Relaxed structures from a DFT study of anatase TiO2 with 1 Pb for Ti and 1 O vacancy in 8 formula units; lowest arrangement found, stress-free

They can include metastable forms, forms that only their symmetry keeps from distorting, and reference structures, such as a clean host or a free molecule. Many lattices were held, and may come from another functional. Learned potentials proposed many of the starting structures, and made any amorphous part.

A crystal, started in the anatase structure (15 O, 1 Pb and 7 Ti atoms), loosely relaxed in PBEsol with the lattice free:
23
Lattice="3.4425 3.6553 -0.5105 3.6835 -3.8954 0.2218 0.3633 0.921 -10.473" pbc="T T T"
Pb 0.823 0.738 -10.412
O 3.621 2.049 -9.915
O 4.021 -0.661 -9.508
O 6.751 0.629 -8.614
Ti 3.404 2.913 -8.206
Ti 3.76 -1.044 -7.697
O 1.827 2.017 -7.716
O 1.902 -0.798 -7.392
O 4.525 0.458 -6.789
O 3.49 2.873 -6.217
Ti 5.203 1.984 -6.107
O 3.638 -1.797 -5.781
Ti 1.823 2.115 -5.644
O 2.197 0.563 -4.798
O 5.242 1.955 -4.209
O 5.358 -0.688 -3.956
Ti 2.021 0.071 -2.965
Ti 5.519 0.639 -2.77
O 3.597 0.827 -2.248
O 4.121 -3.207 -2.147
O 2.38 -1.168 -1.392
O 5.472 -0.335 -1.068
Ti 3.759 -0.321 -0.431

A crystal, started in the anatase structure (PbTi7O15), loosely relaxed in PBEsol with the lattice free:
{"group": "Cm", "cell": {"a": 7.824, "b": 7.49, "c": 9.935, "beta": 93.86}, "sites": [["O", "2a", 0.0297, 0, 0.7624], ["O", "2a", 0.1171, 0.5, 0.137], ["O", "2a", 0.2287, 0, 0.4656], ["O", "2a", 0.2438, 0.5, 0.4642], ["O", "2a", 0.2791, 0, 0.0797], ["O", "2a", 0.4848, 0.5, 0.2105], ["O", "2a", 0.4989, 0, 0.7753], ["O", "4b", 0.002, 0.2586, 0.54], ["O", "4b", 0.0231, 0.2635, 0.9369], ["O", "4b", 0.2643, 0.2418, 0.3047], ["O", "4b", 0.267, 0.2638, 0.7028], ["Pb", "2a", 0.3817, 0.5, 0.963], ["Ti", "2a", 0.2127, 0, 0.2542], ["Ti", "2a", 0.2706, 0.5, 0.2769], ["Ti", "2a", 0.4686, 0, 0.9828], ["Ti", "4b", 0.033, 0.2509, 0.739], ["Ti", "4b", 0.2639, 0.2444, 0.5093]]}

A crystal, started in the anatase structure (15 O, 1 Pb and 7 Ti atoms), loosely relaxed in PBEsol with the lattice free:
23
Lattice="3.5328 3.7964 0.1337 3.4397 -3.7048 0.1747 -0.3875 0.0523 -10.3312" pbc="T T T"
O 2.323 -1.32 -9.767
O -0.162 0.098 -8.78
O 2.931 1.173 -8.616
Pb 3.58 -1.128 -7.736
Ti 3.437 2.509 -7.434
O 1.544 -1.371 -6.817
O 5.523 -0.483 -6.176
O 3.257 1.057 -5.72
O 3.552 -2.341 -5.348
Ti 5.125 1.209 -5.075
Ti 1.73 1.852 -4.944
O 1.325 -1.325 -3.897
O 5.019 -0.214 -3.78
O 1.924 1.231 -3.162
Ti 1.428 -0.493 -2.315
Ti 5.181 -0.915 -1.901
O 3.31 -0.592 -1.8
O 6.562 0.375 -1.845
O 3.985 2.026 -1.039
O 1.523 0.945 -0.728
Ti 3.313 0.601 -0.118
Ti 3.126 -3.006 0.046
O 5.062 -0.225 0.006

A crystal, started in the anatase structure (15 O, 1 Pb and 7 Ti atoms), loosely relaxed in PBEsol with the lattice free:
23
Lattice="3.4417 3.6726 0.1715 3.7629 -3.9915 -0.233 0.0867 -0.5109 -10.4849" pbc="T T T"
O 4.021 -2.939 -10.33
O 3.782 -0.602 -8.817
O 3.204 2.19 -8.735
Pb 3.658 -3.3 -7.905
Ti 3.535 0.76 -7.673
O 5.069 1.099 -6.764
O 2.067 0.357 -6.594
O 3.877 -1.689 -5.748
O 3.285 2.575 -5.631
Ti 2.018 -1.419 -5.419
Ti 5.598 -2.274 -5.282
O 1.986 0.047 -4.156
O 5.175 1.102 -3.872
O 5.642 -1.744 -3.438
Ti 5.424 -0.128 -2.586
O 3.878 -3.632 -2.361
O 3.566 -0.55 -2.191
Ti 2.009 0.522 -2.2
O 2.878 1.633 -0.904
O 5.355 -0.032 -0.656
O 1.768 -0.603 -0.496
Ti 3.657 -0.728 -0.149
Ti 3.369 3.187 -0.102

A crystal, started in the anatase structure (PbTi7O15), relaxed in PBEsol with the lattice free:
{"group": "Cm", "cell": {"a": 7.71, "b": 7.254, "c": 10.563, "beta": 97.86}, "sites": [["O", "2a", 0.0351, 0, 0.7753], ["O", "2a", 0.1106, 0.5, 0.1467], ["O", "2a", 0.1181, 0.5, 0.757], ["O", "2a", 0.1934, 0, 0.4516], ["O", "2a", 0.2356, 0.5, 0.4566], ["O", "2a", 0.2511, 0, 0.0852], ["O", "2a", 0.4789, 0.5, 0.208], ["O", "4b", 0.0028, 0.264, 0.5433], ["O", "4b", 0.283, 0.2374, 0.3115], ["O", "4b", 0.2834, 0.2152, 0.686], ["O", "4b", 0.4827, 0.2028, 0.9145], ["Pb", "2a", 0.3763, 0.5, 0.9504], ["Ti", "2a", 0.2115, 0, 0.255], ["Ti", "2a", 0.278, 0.5, 0.2802], ["Ti", "2a", 0.4461, 0, 0.0055], ["Ti", "4b", 0.0366, 0.2587, 0.7291], ["Ti", "4b", 0.2486, 0.2412, 0.5067]]}

A crystal, started in the anatase structure (PbTi7O15), relaxed in r2SCAN+rVV10 with the lattice free:
{"group": "Cm", "cell": {"a": 7.658, "b": 7.249, "c": 10.58, "beta": 98.24}, "sites": [["O", "2a", 0.0373, 0, 0.7775], ["O", "2a", 0.0954, 0.5, 0.154], ["O", "2a", 0.1211, 0.5, 0.7561], ["O", "2a", 0.1915, 0, 0.4498], ["O", "2a", 0.2367, 0.5, 0.456], ["O", "2a", 0.2384, 0, 0.0776], ["O", "2a", 0.4775, 0.5, 0.2085], ["O", "4b", 0.0037, 0.2649, 0.5435], ["O", "4b", 0.2852, 0.2361, 0.3099], ["O", "4b", 0.2853, 0.2128, 0.6855], ["O", "4b", 0.4861, 0.2012, 0.9156], ["Pb", "2a", 0.3844, 0.5, 0.9546], ["Ti", "2a", 0.2126, 0, 0.2516], ["Ti", "2a", 0.2753, 0.5, 0.2807], ["Ti", "2a", 0.4419, 0, 0.0053], ["Ti", "4b", 0.0392, 0.2592, 0.7302], ["Ti", "4b", 0.2491, 0.2398, 0.506]]}

A crystal, started in the anatase structure (PbTi7O15), relaxed in LDA with the lattice free:
{"group": "Cm", "cell": {"a": 7.567, "b": 7.182, "c": 10.5, "beta": 98.6}, "sites": [["O", "2a", 0.0407, 0, 0.7785], ["O", "2a", 0.0966, 0.5, 0.1526], ["O", "2a", 0.127, 0.5, 0.7601], ["O", "2a", 0.1848, 0, 0.4473], ["O", "2a", 0.2353, 0.5, 0.4562], ["O", "2a", 0.2368, 0, 0.0778], ["O", "2a", 0.4765, 0.5, 0.2065], ["O", "4b", 0.0034, 0.2673, 0.5438], ["O", "4b", 0.2856, 0.2122, 0.6853], ["O", "4b", 0.2869, 0.2362, 0.3113], ["O", "4b", 0.4842, 0.201, 0.9139], ["Pb", "2a", 0.3856, 0.5, 0.9554], ["Ti", "2a", 0.2132, 0, 0.2524], ["Ti", "2a", 0.2763, 0.5, 0.2813], ["Ti", "2a", 0.44, 0, 0.0043], ["Ti", "4b", 0.0416, 0.259, 0.731], ["Ti", "4b", 0.2464, 0.2399, 0.5053]]}
